Relaxed structures: Pmc21 InGaN2(010) [wurtzite (10-10)] on Pmc21 AlGaN2(100) [wurtzite (11-20)]

3 cells of InGaN2(010) on 2 of AlGaN2(100), with [001] along [010]; the film is strained by +1.5% and −0.3% in the plane and −0.5% along its normal. The learned potential PET-MAD placed the film on the substrate, for up to three pairs of terminations. DFT then relaxed up to 6 Å on each side of the interface, with the rest of the substrate held and the rest of the film rigid, and the same atoms of each slab alone.

The strained slab of Pmc21 InGaN2(010) [wurtzite (10-10)] alone (24 Ga, 24 In and 48 N atoms), relaxed in r2SCAN+rVV10:
96
Lattice="0 5.4351 0 -10.1755 0 0 0 0 34.56" pbc="T T F"
N -8.066 4.318 6.537
N -4.674 4.318 6.537
N -1.282 4.318 6.537
Ga -8.066 0.651 6.899
Ga -4.674 0.651 6.899
Ga -1.282 0.651 6.899
N -9.762 1.409 7.464
N -6.37 1.409 7.464
N -2.978 1.409 7.464
In -9.762 3.557 7.453
In -6.37 3.557 7.453
In -2.978 3.557 7.453
In -9.762 0.802 9.614
In -6.37 0.802 9.614
In -2.978 0.802 9.614
N -9.761 4.079 9.632
N -6.37 4.079 9.632
N -2.978 4.079 9.632
Ga -8.066 3.548 10.509
Ga -4.674 3.548 10.509
Ga -1.282 3.548 10.509
N -8.066 1.597 10.614
N -4.674 1.597 10.614
N -1.282 1.597 10.614
N -8.065 4.308 12.304
N -4.674 4.308 12.304
N -1.282 4.308 12.304
Ga -8.066 0.818 12.394
Ga -4.674 0.818 12.394
Ga -1.282 0.818 12.394
N -9.761 1.371 13.286
N -6.369 1.371 13.286
N -2.978 1.371 13.286
In -9.761 3.544 13.357
In -6.37 3.544 13.357
In -2.978 3.544 13.357
In -9.761 0.827 15.382
In -6.37 0.827 15.382
In -2.978 0.827 15.382
N -9.761 4.088 15.452
N -6.369 4.088 15.452
N -2.978 4.088 15.452
Ga -8.065 3.535 16.344
Ga -4.673 3.535 16.344
Ga -1.282 3.535 16.344
N -8.065 1.59 16.435
N -4.674 1.59 16.435
N -1.282 1.59 16.435
N -8.065 4.308 18.126
N -4.674 4.308 18.126
N -1.282 4.308 18.126
Ga -8.066 0.818 18.216
Ga -4.674 0.818 18.216
Ga -1.282 0.818 18.216
N -9.761 1.371 19.108
N -6.369 1.371 19.108
N -2.978 1.371 19.108
In -9.761 3.544 19.178
In -6.37 3.544 19.178
In -2.978 3.544 19.178
In -9.761 0.827 21.203
In -6.37 0.827 21.203
In -2.978 0.827 21.203
N -9.761 4.088 21.274
N -6.369 4.088 21.274
N -2.978 4.088 21.274
Ga -8.065 3.535 22.166
Ga -4.673 3.535 22.166
Ga -1.282 3.535 22.166
N -8.065 1.59 22.256
N -4.674 1.59 22.256
N -1.282 1.59 22.256
N -8.068 4.314 23.948
N -4.676 4.314 23.948
N -1.284 4.314 23.948
Ga -8.066 0.829 24.049
Ga -4.674 0.829 24.049
Ga -1.283 0.829 24.049
N -9.763 1.355 24.931
N -6.371 1.355 24.931
N -2.979 1.355 24.931
In -9.764 3.517 24.948
In -6.372 3.517 24.948
In -2.981 3.517 24.948
In -9.76 0.85 27.099
In -6.368 0.85 27.099
In -2.977 0.85 27.099
N -9.765 4.132 27.106
N -6.373 4.132 27.106
N -2.981 4.132 27.106
Ga -8.069 3.378 27.669
Ga -4.677 3.378 27.669
Ga -1.285 3.378 27.669
N -8.065 1.607 28.015
N -4.673 1.607 28.015
N -1.282 1.607 28.015

The interface (24 Al, 48 Ga, 24 In and 96 N atoms), relaxed in r2SCAN+rVV10:
192
Lattice="0 5.4351 0 -10.1755 0 0 0 0 53.76" pbc="T T F"
N -9.56 0.947 6.771
N -4.472 0.947 6.771
N -7.017 4.485 6.771
N -1.93 4.485 6.771
Ga -7.752 0.736 6.951
Ga -2.664 0.736 6.951
Ga -5.208 4.695 6.951
Ga -0.12 4.695 6.951
Al -10.172 1.836 8.279
N -6.972 1.845 8.304
Al -5.084 1.836 8.279
N -1.884 1.845 8.304
N -9.519 3.588 8.305
Al -7.631 3.597 8.278
N -4.431 3.588 8.305
Al -2.543 3.597 8.278
Ga -7.635 0.906 9.904
Ga -2.547 0.906 9.904
N -9.597 0.953 9.881
N -4.509 0.953 9.881
N -7.054 4.481 9.88
Ga -5.092 4.528 9.905
N -1.966 4.481 9.88
Ga -0.004 4.528 9.905
N -6.981 1.85 11.454
Al -5.09 1.818 11.455
N -1.894 1.85 11.454
Al -0.002 1.818 11.455
N -9.526 3.585 11.454
Al -7.634 3.617 11.455
N -4.438 3.585 11.454
Al -2.546 3.617 11.455
N -9.595 0.944 13.023
Ga -7.634 0.915 13.023
N -4.507 0.944 13.023
Ga -2.546 0.915 13.023
N -7.051 4.491 13.023
Ga -5.09 4.52 13.023
N -1.963 4.491 13.023
Ga -0.002 4.52 13.023
Al -5.088 1.816 14.594
Al 0 1.816 14.594
N -6.976 1.854 14.594
N -1.889 1.854 14.594
N -9.52 3.581 14.594
Al -7.632 3.619 14.594
N -4.433 3.581 14.594
Al -2.544 3.619 14.594
N -9.595 0.944 16.165
Ga -7.634 0.915 16.165
N -4.507 0.944 16.165
Ga -2.546 0.915 16.165
N -7.051 4.491 16.165
Ga -5.09 4.52 16.165
N -1.963 4.491 16.165
Ga -0.002 4.52 16.165
Al -5.088 1.816 17.735
Al 0 1.816 17.735
N -6.976 1.854 17.735
N -1.889 1.854 17.735
N -9.52 3.581 17.735
Al -7.632 3.619 17.735
N -4.433 3.581 17.735
Al -2.544 3.619 17.735
N -9.583 0.919 19.263
Ga -7.625 0.908 19.297
N -4.499 0.949 19.297
Ga -2.547 0.908 19.308
N -7.038 4.489 19.322
Ga -5.081 4.523 19.34
N -1.973 4.479 19.327
Ga -0.009 4.512 19.288
Al -10.17 1.809 20.784
N -9.511 3.568 20.824
N -6.972 1.848 20.859
Al -5.089 1.837 20.85
N -1.887 1.828 20.89
Al -7.612 3.619 20.908
Al -2.56 3.597 20.913
N -4.45 3.611 20.97
N -9.548 0.875 22.31
Ga -7.6 0.895 22.426
N -4.504 0.985 22.4
Ga -0.034 4.51 22.382
Ga -2.568 0.864 22.473
N -1.987 4.447 22.495
N -7.02 4.48 22.529
Ga -5.064 4.567 22.621
Al -0.034 1.943 23.607
Al -5.15 1.867 23.93
N -9.585 3.556 23.858
N -1.784 1.742 23.987
N -7.055 1.86 23.989
Al -7.787 3.582 24.046
Al -2.319 3.545 24.153
N -4.3 3.586 24.292
In -7.83 0.848 25.826
N -4.591 3.909 25.821
N -7.848 4.134 25.848
N -1.504 4.062 25.805
In -1.402 0.755 25.921
In -4.584 0.685 26.013
Ga -9.746 3.542 26.49
N -9.709 1.563 26.671
Ga -6.301 3.46 26.819
Ga -2.976 3.438 26.926
N -2.937 1.534 27.108
N -6.305 1.56 27.08
N -9.734 4.246 28.384
Ga -9.707 0.764 28.567
N -6.299 4.254 28.595
N -2.956 4.244 28.665
Ga -2.923 0.742 28.811
Ga -6.34 0.753 28.77
N -8.077 1.305 29.569
N -4.635 1.298 29.631
N -1.175 1.301 29.57
In -8.061 3.492 29.575
In -1.186 3.482 29.607
In -4.651 3.451 29.677
In -8.023 0.748 31.665
In -4.631 0.748 31.665
In -1.239 0.748 31.665
N -8.023 4.009 31.735
N -4.631 4.009 31.735
N -1.239 4.009 31.735
Ga -9.719 3.456 32.627
Ga -6.327 3.456 32.627
Ga -2.935 3.456 32.627
N -9.719 1.511 32.718
N -6.327 1.511 32.718
N -2.935 1.511 32.718
N -9.719 4.228 34.409
N -6.327 4.228 34.409
N -2.935 4.228 34.409
Ga -9.719 0.738 34.499
Ga -6.327 0.738 34.499
Ga -2.935 0.738 34.499
N -8.023 1.292 35.391
N -4.631 1.292 35.391
N -1.239 1.292 35.391
In -8.023 3.465 35.461
In -4.631 3.465 35.461
In -1.239 3.465 35.461
In -8.023 0.748 37.486
In -4.631 0.748 37.486
In -1.239 0.748 37.486
N -8.023 4.009 37.557
N -4.631 4.009 37.557
N -1.239 4.009 37.557
Ga -9.719 3.456 38.449
Ga -6.327 3.456 38.449
Ga -2.935 3.456 38.449
N -9.719 1.511 38.539
N -6.327 1.511 38.539
N -2.935 1.511 38.539
N -9.719 4.228 40.23
N -6.327 4.228 40.23
N -2.935 4.228 40.23
Ga -9.719 0.738 40.32
Ga -6.327 0.738 40.32
Ga -2.935 0.738 40.32
N -8.023 1.292 41.212
N -4.631 1.292 41.212
N -1.239 1.292 41.212
In -8.023 3.465 41.283
In -4.631 3.465 41.283
In -1.239 3.465 41.283
In -8.022 0.764 43.319
In -4.63 0.764 43.319
In -1.239 0.764 43.319
N -8.023 4.021 43.37
N -4.631 4.021 43.37
N -1.239 4.021 43.37
Ga -9.719 3.448 44.204
Ga -6.327 3.448 44.204
Ga -2.935 3.448 44.204
N -9.719 1.517 44.362
N -6.327 1.517 44.362
N -2.936 1.517 44.362
N -9.72 4.235 46.031
N -6.328 4.235 46.031
N -2.936 4.235 46.031
Ga -9.717 0.741 46.22
Ga -6.325 0.741 46.22
Ga -2.933 0.741 46.22
In -8.023 3.275 46.824
In -4.632 3.275 46.824
In -1.24 3.275 46.824
N -8.022 1.241 47.034
N -4.63 1.241 47.034
N -1.238 1.241 47.034

The strained slab of Pmc21 InGaN2(010) [wurtzite (10-10)] alone (24 Ga, 24 In and 48 N atoms), relaxed in r2SCAN+rVV10:
96
Lattice="0 5.4351 0 -10.1755 0 0 0 0 34.56" pbc="T T F"
N -8.036 4.038 6.737
N -4.644 4.038 6.737
N -1.252 4.038 6.737
In -8.036 0.65 6.893
In -4.644 0.65 6.893
In -1.252 0.65 6.893
Ga -9.732 3.535 7.535
Ga -6.34 3.535 7.535
Ga -2.948 3.535 7.535
N -9.732 1.591 7.716
N -6.34 1.591 7.716
N -2.948 1.591 7.716
N -9.732 4.301 9.396
N -6.34 4.301 9.396
N -2.948 4.301 9.396
Ga -9.732 0.799 9.535
Ga -6.34 0.799 9.535
Ga -2.948 0.799 9.535
N -8.036 1.374 10.38
N -4.644 1.374 10.38
N -1.252 1.374 10.38
In -8.036 3.551 10.432
In -4.644 3.551 10.432
In -1.252 3.551 10.432
In -8.036 0.819 12.471
In -4.644 0.819 12.471
In -1.252 0.819 12.471
N -8.036 4.08 12.542
N -4.644 4.08 12.542
N -1.252 4.08 12.542
Ga -9.732 3.527 13.434
Ga -6.34 3.527 13.434
Ga -2.948 3.527 13.434
N -9.732 1.582 13.524
N -6.34 1.582 13.524
N -2.948 1.582 13.524
N -9.732 4.3 15.215
N -6.34 4.3 15.215
N -2.948 4.3 15.215
Ga -9.732 0.809 15.305
Ga -6.34 0.809 15.305
Ga -2.948 0.809 15.305
N -8.036 1.363 16.197
N -4.644 1.363 16.197
N -1.252 1.363 16.197
In -8.036 3.536 16.268
In -4.644 3.536 16.268
In -1.252 3.536 16.268
In -8.036 0.819 18.293
In -4.644 0.819 18.293
In -1.252 0.819 18.293
N -8.036 4.08 18.363
N -4.644 4.08 18.363
N -1.252 4.08 18.363
N -9.732 1.582 19.345
N -6.34 1.582 19.345
N -2.948 1.582 19.345
Ga -9.732 3.527 19.255
Ga -6.34 3.527 19.255
Ga -2.948 3.527 19.255
N -9.732 4.3 21.036
N -6.34 4.3 21.036
N -2.948 4.3 21.036
Ga -9.732 0.809 21.127
Ga -6.34 0.809 21.127
Ga -2.948 0.809 21.127
N -8.036 1.363 22.018
N -4.644 1.363 22.018
N -1.252 1.363 22.018
In -8.036 3.536 22.089
In -4.644 3.536 22.089
In -1.252 3.536 22.089
In -8.035 0.835 24.125
In -4.643 0.835 24.125
In -1.252 0.835 24.125
N -8.036 4.092 24.177
N -4.644 4.092 24.177
N -1.252 4.092 24.177
Ga -9.732 3.519 25.011
Ga -6.34 3.519 25.011
Ga -2.948 3.519 25.011
N -9.732 1.588 25.169
N -6.34 1.588 25.169
N -2.948 1.588 25.169
N -9.733 4.306 26.838
N -6.341 4.306 26.838
N -2.949 4.306 26.838
Ga -9.73 0.812 27.026
Ga -6.338 0.812 27.026
Ga -2.946 0.812 27.026
In -8.036 3.346 27.631
In -4.644 3.346 27.631
In -1.253 3.346 27.631
N -8.035 1.312 27.84
N -4.643 1.312 27.84
N -1.251 1.312 27.84

The interface (24 Al, 48 Ga, 24 In and 96 N atoms), relaxed in r2SCAN+rVV10:
192
Lattice="0 5.4351 0 -10.1755 0 0 0 0 53.76" pbc="T T F"
N -6.941 1.844 6.659
N -1.853 1.844 6.659
N -9.486 3.591 6.659
N -4.398 3.591 6.659
Al -5.182 1.993 6.87
Al -0.094 1.993 6.87
Al -7.726 3.441 6.874
Al -2.639 3.441 6.874
N -9.578 0.937 8.227
Ga -7.622 0.9 8.175
N -4.49 0.937 8.227
Ga -2.534 0.9 8.175
Ga -10.166 4.534 8.176
N -7.035 4.497 8.229
Ga -5.078 4.534 8.176
N -1.947 4.497 8.229
Al -10.173 1.819 9.817
N -6.981 1.841 9.793
Al -5.085 1.819 9.817
N -1.893 1.841 9.793
N -9.526 3.593 9.793
Al -7.63 3.615 9.818
N -4.438 3.593 9.793
Al -2.542 3.615 9.818
N -9.587 0.94 11.37
Ga -7.629 0.913 11.367
N -4.5 0.94 11.37
Ga -2.541 0.913 11.367
Ga -10.172 4.521 11.367
N -7.043 4.494 11.371
Ga -5.084 4.521 11.367
N -1.956 4.494 11.371
Al -5.088 1.816 12.936
Al 0 1.816 12.936
N -6.976 1.854 12.936
N -1.889 1.854 12.936
N -9.52 3.581 12.936
Al -7.632 3.619 12.936
N -4.433 3.581 12.936
Al -2.544 3.619 12.936
N -9.595 0.944 14.506
Ga -7.634 0.915 14.506
N -4.507 0.944 14.506
Ga -2.546 0.915 14.506
N -7.051 4.491 14.506
Ga -5.09 4.52 14.506
N -1.963 4.491 14.506
Ga -0.002 4.52 14.506
Al -5.088 1.816 16.077
Al 0 1.816 16.077
N -6.976 1.854 16.077
N -1.889 1.854 16.077
N -9.52 3.581 16.077
Al -7.632 3.619 16.077
N -4.433 3.581 16.077
Al -2.544 3.619 16.077
N -9.595 0.944 17.648
Ga -7.634 0.915 17.648
N -4.507 0.944 17.648
Ga -2.546 0.915 17.648
N -7.051 4.491 17.648
Ga -5.09 4.52 17.648
N -1.963 4.491 17.648
Ga -0.002 4.52 17.648
N -6.973 1.849 19.229
Al -5.084 1.825 19.241
N -1.901 1.845 19.225
Al -0.007 1.811 19.198
N -9.521 3.57 19.198
Al -7.629 3.616 19.217
N -4.435 3.597 19.218
Al -2.547 3.617 19.223
N -9.586 0.92 20.73
Ga -0.003 4.513 20.741
Ga -7.625 0.918 20.808
Ga -2.567 0.899 20.793
N -7.051 4.495 20.788
N -1.96 4.481 20.803
Ga -5.099 4.55 20.774
N -4.517 0.975 20.855
Al -0.034 1.776 22.288
N -9.496 3.498 22.279
N -4.446 3.656 22.337
N -6.95 1.849 22.408
N -1.918 1.834 22.351
Al -7.618 3.607 22.357
Al -2.565 3.596 22.381
Al -5.07 1.886 22.46
N -9.651 0.849 23.734
Ga -10.169 4.546 23.681
Ga -7.777 0.91 23.893
N -1.874 4.407 23.935
N -7.158 4.503 23.935
Ga -5.12 4.585 23.919
Ga -2.357 0.887 23.981
N -4.385 1.038 24.088
N -4.675 1.499 25.537
N -1.598 1.61 25.611
Ga -7.825 3.591 25.614
N -7.887 1.685 25.661
Ga -1.568 3.517 25.679
Ga -4.667 3.466 25.85
In -9.825 0.941 26.241
N -9.793 4.133 26.184
In -6.344 0.767 26.737
In -3.088 0.763 26.845
N -6.355 4.056 26.788
N -3.034 4.053 26.794
In -9.783 3.568 28.481
N -9.801 1.369 28.563
N -6.382 1.344 28.804
In -6.428 3.5 28.808
In -2.986 3.501 28.834
N -3.022 1.35 28.867
Ga -8.145 0.82 29.6
Ga -1.251 0.817 29.619
Ga -4.719 0.784 29.692
N -8.172 4.307 29.72
N -1.231 4.303 29.717
N -4.71 4.295 29.775
N -8.097 1.583 31.423
N -4.705 1.583 31.423
N -1.313 1.583 31.423
Ga -8.097 3.528 31.514
Ga -4.705 3.528 31.514
Ga -1.313 3.528 31.514
N -9.793 4.081 32.405
N -6.401 4.081 32.405
N -3.009 4.081 32.405
In -9.793 0.819 32.476
In -6.401 0.819 32.476
In -3.009 0.819 32.476
In -9.793 3.537 34.501
In -6.401 3.537 34.501
In -3.009 3.537 34.501
N -9.793 1.363 34.571
N -6.401 1.363 34.571
N -3.009 1.363 34.571
Ga -8.097 0.81 35.463
Ga -4.705 0.81 35.463
Ga -1.313 0.81 35.463
N -8.097 4.301 35.553
N -4.705 4.301 35.553
N -1.313 4.301 35.553
N -8.097 1.583 37.245
N -4.705 1.583 37.245
N -1.313 1.583 37.245
Ga -8.097 3.528 37.335
Ga -4.705 3.528 37.335
Ga -1.313 3.528 37.335
N -9.793 4.081 38.227
N -6.401 4.081 38.227
N -3.009 4.081 38.227
In -9.793 0.819 38.297
In -6.401 0.819 38.297
In -3.009 0.819 38.297
In -9.793 3.537 40.322
In -6.401 3.537 40.322
In -3.009 3.537 40.322
N -9.793 1.363 40.393
N -6.401 1.363 40.393
N -3.009 1.363 40.393
Ga -8.097 0.81 41.285
Ga -4.705 0.81 41.285
Ga -1.313 0.81 41.285
N -8.097 4.301 41.375
N -4.705 4.301 41.375
N -1.313 4.301 41.375
N -8.099 1.589 43.067
N -4.707 1.589 43.067
N -1.315 1.589 43.067
Ga -8.098 3.539 43.168
Ga -4.706 3.539 43.168
Ga -1.314 3.539 43.168
In -9.796 0.792 44.067
In -6.404 0.792 44.067
In -3.012 0.792 44.067
N -9.794 4.065 44.05
N -6.402 4.065 44.05
N -3.01 4.065 44.05
N -9.796 1.407 46.225
N -6.404 1.407 46.225
N -3.012 1.407 46.225
In -9.792 3.56 46.218
In -6.4 3.56 46.218
In -3.008 3.56 46.218
Ga -8.1 0.653 46.788
Ga -4.708 0.653 46.788
Ga -1.316 0.653 46.788
N -8.097 4.317 47.134
N -4.705 4.317 47.134
N -1.313 4.317 47.134
